Relaxed crystal structures

Sm3TiSb5 (P63/mcm), relaxed in r2SCAN+rVV10:
{"group": "P6_3/mcm", "cell": {"a": 9.326, "c": 6.164}, "sites": [["Sm", "6g", 0.382, 0, 0.25], ["Ti", "2b", 0, 0, 0], ["Sb", "4d", "1/3", "2/3", 0], ["Sb", "6g", 0.7446, 0, 0.25]]}

Sm3TiBi5 (P63/mcm), relaxed in r2SCAN+rVV10:
{"group": "P6_3/mcm", "cell": {"a": 9.521, "c": 6.35}, "sites": [["Sm", "6g", 0.3811, 0, 0.25], ["Ti", "2b", 0, 0, 0], ["Bi", "4d", "1/3", "2/3", 0], ["Bi", "6g", 0.7428, 0, 0.25]]}

Tm3TiBi5 (P63/mcm), relaxed in r2SCAN+rVV10:
{"group": "P6_3/mcm", "cell": {"a": 9.308, "c": 6.276}, "sites": [["Tm", "6g", 0.3815, 0, 0.25], ["Ti", "2b", 0, 0, 0], ["Bi", "4d", "1/3", "2/3", 0], ["Bi", "6g", 0.7379, 0, 0.25]]}

Tb3TiBi5 (P63/mcm), relaxed in r2SCAN+rVV10:
{"group": "P6_3/mcm", "cell": {"a": 9.415, "c": 6.311}, "sites": [["Tb", "6g", 0.3813, 0, 0.25], ["Ti", "2b", 0, 0, 0], ["Bi", "4d", "1/3", "2/3", 0], ["Bi", "6g", 0.7403, 0, 0.25]]}

La5TiBi3 (P63/mcm), relaxed in r2SCAN+rVV10:
{"group": "P6_3/mcm", "cell": {"a": 9.906, "c": 6.689}, "sites": [["La", "6g", 0.2819, 0, 0.25], ["Ti", "2b", 0, 0, 0], ["La", "4d", "1/3", "2/3", 0], ["Bi", "6g", 0.6301, 0, 0.25]]}

Dy3TiBi5 (P63/mcm), relaxed in r2SCAN+rVV10:
{"group": "P6_3/mcm", "cell": {"a": 9.385, "c": 6.301}, "sites": [["Dy", "6g", 0.3813, 0, 0.25], ["Ti", "2b", 0, 0, 0], ["Bi", "4d", "1/3", "2/3", 0], ["Bi", "6g", 0.7396, 0, 0.25]]}

La3TiAu2Bi3 (P63/mcm), relaxed in r2SCAN+rVV10:
{"group": "P6_3/mcm", "cell": {"a": 9.427, "c": 6.366}, "sites": [["La", "6g", 0.3871, 0, 0.25], ["Ti", "2b", 0, 0, 0], ["Au", "4d", "1/3", "2/3", 0], ["Bi", "6g", 0.7347, 0, 0.25]]}

Hf3TiBi5 (P63/mcm), relaxed in r2SCAN+rVV10:
{"group": "P6_3/mcm", "cell": {"a": 9.114, "c": 6.031}, "sites": [["Hf", "6g", 0.3791, 0, 0.25], ["Ti", "2b", 0, 0, 0], ["Bi", "4d", "1/3", "2/3", 0], ["Bi", "6g", 0.7242, 0, 0.25]]}

Pr3TiBi5 (P63/mcm), relaxed in r2SCAN+rVV10:
{"group": "P6_3/mcm", "cell": {"a": 9.677, "c": 6.41}, "sites": [["Pr", "6g", 0.381, 0, 0.25], ["Ti", "2b", 0, 0, 0], ["Bi", "4d", "1/3", "2/3", 0], ["Bi", "6g", 0.7466, 0, 0.25]]}

Dy3TiBi5 (Pbcm), relaxed in r2SCAN+rVV10:
{"group": "Pbcm", "cell": {"a": 25.433, "b": 6.435, "c": 6.292}, "sites": [["Dy", "4d", 0.1548, 0.0113, 0.25], ["Dy", "4d", 0.2633, 0.5051, 0.25], ["Dy", "4d", 0.3985, 0.0001, 0.25], ["Ti", "4c", 0.9515, 0.25, 0], ["Bi", "4d", 0.0362, 0.1087, 0.25], ["Bi", "4d", 0.1332, 0.5171, 0.25], ["Bi", "4d", 0.2729, 0.0024, 0.25], ["Bi", "4d", 0.383, 0.4995, 0.25], ["Bi", "4c", 0.5003, 0.25, 0]]}

Dy3TiBi5 (Pnma), relaxed in r2SCAN+rVV10:
{"group": "Pnma", "cell": {"a": 11.119, "b": 10.607, "c": 9.121}, "sites": [["Dy", "8d", 0.3476, -0.0047, 0.0985], ["Dy", "4c", 0.461, 0.25, 0.5781], ["Ti", "4c", 0.0045, 0.25, 0.2788], ["Bi", "8d", 0.0701, 0.0298, 0.1556], ["Bi", "4c", 0.2196, 0.25, 0.7873], ["Bi", "4c", 0.2703, 0.25, 0.3199], ["Bi", "4c", 0.9706, 0.25, 0.5725]]}

Tb3TiBi5 (Pbcm), relaxed in r2SCAN+rVV10:
{"group": "Pbcm", "cell": {"a": 25.421, "b": 6.47, "c": 6.333}, "sites": [["Tb", "4d", 0.1511, 0.0136, 0.25], ["Tb", "4d", 0.2635, 0.5057, 0.25], ["Tb", "4d", 0.3976, -0.0005, 0.25], ["Ti", "4c", 0.9454, 0.25, 0], ["Bi", "4d", 0.0315, 0.104, 0.25], ["Bi", "4d", 0.1341, 0.5133, 0.25], ["Bi", "4d", 0.2712, 0.0025, 0.25], ["Bi", "4d", 0.3837, 0.4987, 0.25], ["Bi", "4c", 0.5003, 0.25, 0]]}

Tb3TiBi5 (Imm2), relaxed in r2SCAN+rVV10:
{"group": "Imm2", "cell": {"a": 4.33, "b": 4.448, "c": 28.581}, "sites": [["Tb", "2b", 0, 0.5, 0.5958], ["Tb", "2b", 0, 0.5, 0.9081], ["Tb", "2b", 0, 0.5, 0.2742], ["Ti", "2a", 0, 0, -0.0033], ["Bi", "2b", 0, 0.5, 0.0554], ["Bi", "2b", 0, 0.5, 0.4303], ["Bi", "2b", 0, 0.5, 0.8035], ["Bi", "2a", 0, 0, 0.1825], ["Bi", "2a", 0, 0, 0.6828]]}
